Relaxed structures from a DFT study of these cases:
- interstitial N in Zr (P63/mmc)
- a neutral Zr vacancy in Zr (P63/mmc)
- N trapped at a vacancy in Zr (P63/mmc)
- N migration by the interstitial mechanism in Zr (P63/mmc)

They can include metastable forms, forms that only their symmetry keeps from distorting, and reference structures, such as a clean host or a free molecule. Many lattices were held, and may come from another functional. Learned potentials proposed many of the starting structures, and made any amorphous part.

A supercell (1 N and 96 Zr atoms), relaxed in r2SCAN:
97
Lattice="12.9792 0 0 -6.4896 11.2403 0 0 0 15.4665" pbc="T T T"
Zr 3.245 1.845 1.296
Zr -0.018 1.884 1.272
Zr 6.505 1.884 1.27
Zr 9.732 1.875 1.287
Zr -1.625 4.685 1.287
Zr 1.622 4.69 1.28
Zr 4.869 4.69 1.283
Zr 8.11 4.685 1.288
Zr -3.247 7.475 1.27
Zr 0.002 7.489 1.283
Zr 3.243 7.495 1.283
Zr 6.485 7.492 1.283
Zr -4.844 10.32 1.297
Zr -1.649 10.318 1.292
Zr 1.626 10.303 1.282
Zr 4.859 10.302 1.28
N 3.245 0 2.578
Zr 1.649 0.923 3.864
Zr 4.843 0.921 3.859
Zr 8.119 0.939 3.875
Zr 11.352 0.938 3.874
Zr 6.494 3.75 3.873
Zr 9.736 3.746 3.874
Zr -0.002 3.752 3.873
Zr 3.247 3.766 3.886
Zr -1.622 6.551 3.876
Zr 1.624 6.556 3.869
Zr 4.869 6.557 3.868
Zr 8.11 6.552 3.873
Zr -3.245 9.396 3.859
Zr 0.017 9.356 3.884
Zr 3.246 9.366 3.869
Zr 6.473 9.358 3.886
Zr -0.009 1.879 6.444
Zr 3.245 1.886 6.444
Zr 6.495 1.878 6.444
Zr 8.113 4.683 6.45
Zr -3.246 7.487 6.444
Zr 3.244 7.494 6.44
Zr -4.879 10.299 6.444
Zr -1.617 10.299 6.442
Zr 9.732 1.877 6.452
Zr -1.627 4.683 6.452
Zr 1.619 4.685 6.451
Zr 4.869 4.687 6.45
Zr -0.001 7.491 6.451
Zr 6.488 7.493 6.45
Zr 1.622 10.306 6.451
Zr 4.862 10.307 6.451
Zr 1.623 0.938 9.022
Zr 4.869 0.935 9.02
Zr 8.114 0.936 9.025
Zr 11.36 0.937 9.024
Zr 0.001 3.746 9.025
Zr 3.248 3.745 9.029
Zr 6.491 3.746 9.024
Zr 9.735 3.746 9.027
Zr -1.622 6.557 9.025
Zr 1.625 6.557 9.023
Zr 4.868 6.558 9.025
Zr 8.113 6.557 9.024
Zr -3.245 9.367 9.02
Zr -0.002 9.367 9.027
Zr 3.244 9.365 9.023
Zr 6.491 9.367 9.029
Zr 0.002 1.873 11.595
Zr 3.244 1.874 11.602
Zr 6.487 1.874 11.593
Zr 9.734 1.876 11.599
Zr -1.624 4.683 11.599
Zr 1.622 4.684 11.597
Zr 4.866 4.685 11.598
Zr 8.112 4.684 11.598
Zr -3.247 7.496 11.593
Zr -0.001 7.495 11.598
Zr 3.244 7.495 11.595
Zr 6.488 7.496 11.598
Zr -4.869 10.306 11.602
Zr -1.624 10.303 11.6
Zr 1.619 10.304 11.598
Zr 4.865 10.305 11.597
Zr 1.617 0.941 14.18
Zr 4.879 0.942 14.177
Zr 8.117 0.934 14.172
Zr 11.356 0.935 14.171
Zr 0.001 3.749 14.172
Zr 6.491 3.749 14.172
Zr 9.735 3.747 14.182
Zr 3.247 3.753 14.178
Zr -1.619 6.555 14.172
Zr 1.626 6.557 14.17
Zr 4.866 6.558 14.172
Zr 8.11 6.554 14.172
Zr -3.245 9.355 14.178
Zr 0.008 9.361 14.178
Zr 3.245 9.364 14.17
Zr 6.484 9.364 14.178

A supercell (1 N and 95 Zr atoms), relaxed in r2SCAN:
96
Lattice="12.9792 0 0 -6.4896 11.2403 0 0 0 15.4665" pbc="T T T"
Zr 3.156 1.898 1.29
Zr 6.478 1.88 1.297
Zr 9.751 1.919 1.291
Zr 1.598 4.59 1.285
Zr -1.689 4.686 1.302
Zr 4.862 4.685 1.311
Zr 8.105 4.673 1.289
Zr -3.25 7.491 1.293
Zr -0.001 7.48 1.295
Zr 3.245 7.483 1.298
Zr 6.478 7.493 1.288
Zr -4.901 10.244 1.303
Zr -1.638 10.307 1.295
Zr 1.643 10.317 1.293
Zr 4.916 10.294 1.289
Zr 11.367 0.937 3.816
Zr 1.623 0.914 3.859
Zr 4.869 0.939 3.864
Zr 8.127 0.94 3.861
Zr 3.217 3.73 3.857
Zr 6.493 3.749 3.875
Zr 9.739 3.747 3.89
Zr -0.012 3.752 3.857
Zr 1.63 6.547 3.861
Zr -1.614 6.554 3.871
Zr 4.874 6.556 3.876
Zr 8.114 6.553 3.858
Zr -3.241 9.368 3.871
Zr 0.013 9.37 3.856
Zr 3.256 9.375 3.861
Zr 6.495 9.364 3.887
Zr -0.011 1.87 6.364
Zr 3.229 1.863 6.442
Zr 6.492 1.873 6.442
Zr 9.746 1.861 6.438
Zr 1.604 4.676 6.441
Zr 4.852 4.677 6.439
Zr 8.109 4.685 6.442
Zr -3.245 7.492 6.443
Zr 0.003 7.503 6.444
Zr 3.244 7.498 6.442
Zr 6.492 7.49 6.443
Zr -1.614 10.3 6.443
Zr 1.617 10.303 6.444
Zr 4.865 10.319 6.437
Zr -1.608 4.685 6.456
Zr -4.862 10.314 6.457
Zr 1.603 0.944 9.038
Zr 4.863 0.937 9.018
Zr 8.111 0.93 9.021
Zr 11.373 0.942 9.01
Zr -0.002 3.724 9.036
Zr 3.247 3.744 9.02
Zr 6.493 3.746 9.012
Zr 9.734 3.748 9.016
Zr -1.614 6.554 9.024
Zr 1.626 6.551 9.017
Zr 4.87 6.559 9.012
Zr 8.117 6.555 9.013
Zr -3.241 9.369 9.024
Zr 0.004 9.367 9.017
Zr 3.24 9.368 9.02
Zr 6.492 9.36 9.017
Zr 3.232 1.856 11.608
Zr 6.488 1.88 11.6
Zr 9.734 1.863 11.586
Zr -1.616 4.679 11.61
Zr 1.602 4.685 11.605
Zr 4.881 4.693 11.576
Zr 8.114 4.688 11.589
Zr -3.247 7.491 11.598
Zr 0.001 7.504 11.592
Zr 3.249 7.492 11.601
Zr 6.497 7.493 11.59
Zr -4.87 10.313 11.61
Zr -1.614 10.297 11.593
Zr 1.616 10.302 11.611
Zr 4.858 10.308 11.586
Zr -0.013 1.867 11.673
Zr 3.259 3.751 14.129
Zr 4.88 0.921 14.164
Zr 8.116 0.943 14.189
Zr 11.327 0.915 14.17
Zr 9.72 3.734 14.157
Zr 6.49 3.759 14.166
Zr 4.88 6.549 14.166
Zr -1.617 6.554 14.174
Zr 1.621 6.567 14.164
Zr 8.117 6.556 14.172
Zr -3.244 9.366 14.173
Zr 0.003 9.364 14.188
Zr 3.253 9.364 14.189
Zr 6.473 9.356 14.158
Zr 1.589 0.975 14.268
Zr 0.019 3.695 14.261
N 1.692 2.848 15.389
